Relaxed crystal structures

Ba2PbIrO6 (C2/m), relaxed in r2SCAN:
{"group": "C2/m", "cell": {"a": 10.423, "b": 6.004, "c": 6.185, "beta": 124.68}, "sites": [["Ba", "4i", 0.2459, 0, 0.7393], ["Pb", "2a", 0, 0, 0], ["Ir", "2d", 0, 0.5, 0.5], ["O", "4i", 0.2816, 0, 0.2067], ["O", "8j", 0.0432, 0.2726, 0.327]]}

Ba2YRuO6 (Fm-3m), relaxed in r2SCAN:
{"group": "Fm-3m", "cell": {"a": 8.353}, "sites": [["Ba", "8c", 0.25, 0.25, 0.25], ["Y", "4b", 0.5, 0.5, 0.5], ["Ru", "4a", 0, 0, 0], ["O", "24e", 0.2342, 0, 0]]}

Ba2SnTcO6 (Fm-3m), relaxed in r2SCAN:
{"group": "Fm-3m", "cell": {"a": 8.184}, "sites": [["Ba", "8c", 0.25, 0.25, 0.25], ["Sn", "4b", 0.5, 0.5, 0.5], ["Tc", "4a", 0, 0, 0], ["O", "24e", 0.248, 0, 0]]}

Ba2SnTcO6 (P4/mmm), relaxed in r2SCAN:
{"group": "P4/mmm", "cell": {"a": 4.069, "c": 8.234}, "sites": [["Ba", "2h", 0.5, 0.5, 0.2446], ["Tc", "1a", 0, 0, 0], ["Sn", "1b", 0, 0, 0.5], ["O", "2f", 0, 0.5, 0], ["O", "2e", 0, 0.5, 0.5], ["O", "2g", 0, 0, 0.2467]]}

Ba2SnTcO6 (P4/mmm), relaxed in HSE06:
{"group": "P4/mmm", "cell": {"a": 4.058, "c": 8.202}, "sites": [["Ba", "2h", 0.5, 0.5, 0.2443], ["Tc", "1a", 0, 0, 0], ["Sn", "1b", 0, 0, 0.5], ["O", "2f", 0, 0.5, 0], ["O", "2e", 0, 0.5, 0.5], ["O", "2g", 0, 0, 0.2458]]}

Ba2SnTcO6 (P4/mmm), relaxed in r2SCAN:
{"group": "P4/mmm", "cell": {"a": 4.076, "c": 16.397}, "sites": [["Ba", "1c", 0.5, 0.5, 0], ["Ba", "2h", 0.5, 0.5, 0.2448], ["Ba", "1d", 0.5, 0.5, 0.5], ["Tc", "2g", 0, 0, 0.1222], ["Sn", "2g", 0, 0, 0.373], ["O", "1a", 0, 0, 0], ["O", "2g", 0, 0, 0.2458], ["O", "1b", 0, 0, 0.5], ["O", "4i", 0, 0.5, 0.1228], ["O", "4i", 0, 0.5, 0.3729]]}

Ba2ReTcO6 (P4/mmm), relaxed in r2SCAN:
{"group": "P4/mmm", "cell": {"a": 4.038, "c": 8.064}, "sites": [["Ba", "2h", 0.5, 0.5, 0.2474], ["Tc", "1a", 0, 0, 0], ["Re", "1b", 0, 0, 0.5], ["O", "2f", 0, 0.5, 0], ["O", "2e", 0, 0.5, 0.5], ["O", "2g", 0, 0, 0.2504]]}

Ba2HfReO6 (P4/mmm), relaxed in r2SCAN:
{"group": "P4/mmm", "cell": {"a": 4.103, "c": 8.25}, "sites": [["Ba", "2h", 0.5, 0.5, 0.2447], ["Re", "1a", 0, 0, 0], ["Hf", "1b", 0, 0, 0.5], ["O", "2f", 0, 0.5, 0], ["O", "2e", 0, 0.5, 0.5], ["O", "2g", 0, 0, 0.2458]]}

Ba2HfReO6 (P4/mmm), relaxed in HSE06:
{"group": "P4/mmm", "cell": {"a": 4.1, "c": 8.233}, "sites": [["Ba", "2h", 0.5, 0.5, 0.2439], ["Re", "1a", 0, 0, 0], ["Hf", "1b", 0, 0, 0.5], ["O", "2f", 0, 0.5, 0], ["O", "2e", 0, 0.5, 0.5], ["O", "2g", 0, 0, 0.2452]]}

Ba2ZrReO6 (P4/mmm), relaxed in r2SCAN:
{"group": "P4/mmm", "cell": {"a": 4.116, "c": 8.278}, "sites": [["Ba", "2h", 0.5, 0.5, 0.244], ["Re", "1a", 0, 0, 0], ["Zr", "1b", 0, 0, 0.5], ["O", "2f", 0, 0.5, 0], ["O", "2e", 0, 0.5, 0.5], ["O", "2g", 0, 0, 0.2442]]}

Ba2HfReO6 (P4/mmm), relaxed in r2SCAN:
{"group": "P4/mmm", "cell": {"a": 4.109, "c": 16.458}, "sites": [["Ba", "1c", 0.5, 0.5, 0], ["Ba", "2h", 0.5, 0.5, 0.2442], ["Ba", "1d", 0.5, 0.5, 0.5], ["Re", "2g", 0, 0, 0.1221], ["Hf", "2g", 0, 0, 0.3724], ["O", "1a", 0, 0, 0], ["O", "2g", 0, 0, 0.2446], ["O", "1b", 0, 0, 0.5], ["O", "4i", 0, 0.5, 0.1227], ["O", "4i", 0, 0.5, 0.3726]]}
